Relaxed structures: YGaO3/Ca0.5Pb0.5TiO3 on YGaO3(001)

Each layer is strained to the substrate's lattice, and an alloy is one ordered cell. In a superlattice, the layers' middles were held while the interfaces relaxed.

Bulk YGaO3, strained in its (001) plane, started from a⁻a⁻c⁻ tilts (YGaO3), relaxed in r2SCAN:
{"group": "C2/c", "cell": {"a": 9.361, "b": 5.374, "c": 5.374, "beta": 124.98}, "sites": [["Ga", "4d", 0.25, 0.25, 0.5], ["O", "4e", 0, 0.3588, 0.25], ["O", "8f", 0.1883, 0.0005, 0.1879], ["Y", "4e", 0, 0.2288, 0.75]]}

Bulk Ca0.5Pb0.5TiO3, strained in its (001) plane, started from a⁻a⁻c⁺ tilts (Ca0.5Pb0.5TiO3), relaxed in r2SCAN:
{"group": "Cmcm", "cell": {"a": 7.6, "b": 7.6, "c": 7.929}, "sites": [["Ca", "4c", 0, 0.0118, 0.75], ["O", "8e", 0.2153, 0.5, 0], ["O", "8f", 0, 0.2056, 0.0291], ["O", "8g", 0.2179, 0.2437, 0.75], ["Pb", "4c", 0, 0.4937, 0.25], ["Ti", "8d", 0.25, 0.25, 0]]}

Bulk Ca0.5Pb0.5TiO3, strained in its (001) plane, started from a⁻a⁻c⁻ tilts (Ca0.5Pb0.5TiO3), relaxed in r2SCAN:
{"group": "P2/c", "cell": {"a": 5.374, "b": 5.374, "c": 7.955, "beta": 90.12}, "sites": [["Ca", "2e", 0, 0.4953, 0.75], ["O", "2e", 0, 0.0165, 0.75], ["O", "2f", 0.5, 0.4887, 0.75], ["O", "4g", 0.1988, 0.3012, 0.0064], ["O", "4g", 0.2907, 0.2093, 0.4948], ["Pb", "2f", 0.5, 0.0015, 0.75], ["Ti", "2a", 0, 0, 0], ["Ti", "2b", 0.5, 0.5, 0]]}

A superlattice of the two layers (5 Ca, 13 Ga, 72 O, 6 Pb, 11 Ti and 13 Y atoms), relaxed in r2SCAN:
120
Lattice="5.374 0 0 0 5.374 0 0 0 46.4417" pbc="T T T"
Ga 2.688 2.713 0.016
Ti 5.288 0.024 0.056
O 4.297 3.766 0.156
O 3.706 1.017 0.293
Pb 5.36 2.63 1.977
O 2.459 2.841 2.001
O 0.321 5.31 1.966
Ca 2.69 5.227 2.067
O 3.82 1.121 3.743
Ti 2.701 2.639 3.928
O 4.207 3.877 3.867
O 1.172 1.523 4.047
Ti 0.049 5.351 3.992
O 1.584 4.269 4.215
O 5.152 0.116 5.948
Ca 2.751 0.066 5.961
O 2.854 2.5 5.956
Pb 0.026 2.72 5.951
O 1.582 4.269 7.699
Ti 0 0 7.929
O 1.157 1.53 7.929
Ti 2.687 2.687 7.929
O 4.217 3.844 7.93
O 3.792 1.105 8.16
Pb 5.341 2.653 9.912
O 2.548 2.893 9.912
O 0.206 5.235 9.912
Ca 2.624 5.311 9.912
O 3.792 1.105 11.663
Ti 0 0 11.894
O 1.157 1.53 11.895
Ti 2.687 2.687 11.894
O 4.217 3.844 11.894
O 1.582 4.269 12.125
Ca 2.75 0.063 13.877
O 5.168 0.139 13.877
O 2.826 2.481 13.877
Pb 0.033 2.721 13.877
O 1.578 4.278 15.615
O 1.145 1.546 15.805
Ti 2.701 2.647 15.86
O 4.196 3.868 15.919
Ti 0.044 5.353 15.859
O 3.792 1.12 16.089
Pb 5.358 2.633 17.814
O 2.462 2.852 17.83
O 0.278 5.29 17.831
Ca 2.663 5.271 17.803
O 3.776 1.097 19.537
O 4.215 3.845 19.625
Ti 5.302 0.045 19.82
Ti 2.686 2.763 19.822
O 1.19 1.486 20.005
O 1.607 4.302 20.122
O 4.903 0.034 21.744
O 2.983 2.519 21.719
Y 2.627 0.263 21.792
Pb 0.04 2.81 21.853
O 1.198 1.499 23.407
O 1.702 4.325 23.355
Ga 2.692 2.678 23.736
Ga 0.047 5.332 23.727
O 3.835 1.109 24.082
O 4.3 3.787 24.128
O 0.56 0.15 25.633
Y 5.316 2.366 25.624
O 2.14 2.868 25.619
Y 2.768 5.086 25.578
O 3.762 1.078 27.077
O 4.308 3.757 27.092
Ga 2.694 2.695 27.504
Ga 0.001 5.366 27.505
O 1.071 1.613 27.906
O 1.617 4.295 27.924
Y 2.613 0.31 29.389
O 3.254 2.509 29.392
Y 0.076 2.996 29.39
O 4.809 5.2 29.392
O 1.071 1.611 30.869
O 1.616 4.298 30.869
Ga 0 0 31.281
Ga 2.687 2.687 31.281
O 3.758 1.076 31.693
O 4.303 3.763 31.693
O 0.563 0.175 33.176
Y 5.301 2.378 33.176
O 2.124 2.862 33.176
Y 2.76 5.065 33.176
O 3.758 1.076 34.66
O 4.303 3.763 34.66
Ga 0 0 35.071
Ga 2.687 2.687 35.071
O 1.071 1.611 35.483
O 1.616 4.298 35.483
Y 2.614 0.309 36.966
O 3.25 2.512 36.966
Y 0.073 2.996 36.966
O 4.811 5.199 36.966
O 1.07 1.611 38.449
O 1.614 4.296 38.448
Ga 5.373 0 38.858
Ga 2.685 2.686 38.86
O 3.757 1.075 39.272
O 4.299 3.764 39.278
O 0.566 0.172 40.749
Y 5.295 2.376 40.756
O 2.121 2.861 40.757
Y 2.762 5.062 40.755
O 3.761 1.072 42.226
O 4.307 3.755 42.255
Ga 2.676 2.673 42.65
Ga 0.006 5.373 42.635
O 1.069 1.6 43.062
O 1.609 4.291 43.07
O 3.214 2.499 44.53
Y 0.05 2.99 44.535
O 4.844 5.244 44.532
Y 2.606 0.287 44.573
O 1.537 4.242 46.049
O 1.091 1.544 46.053
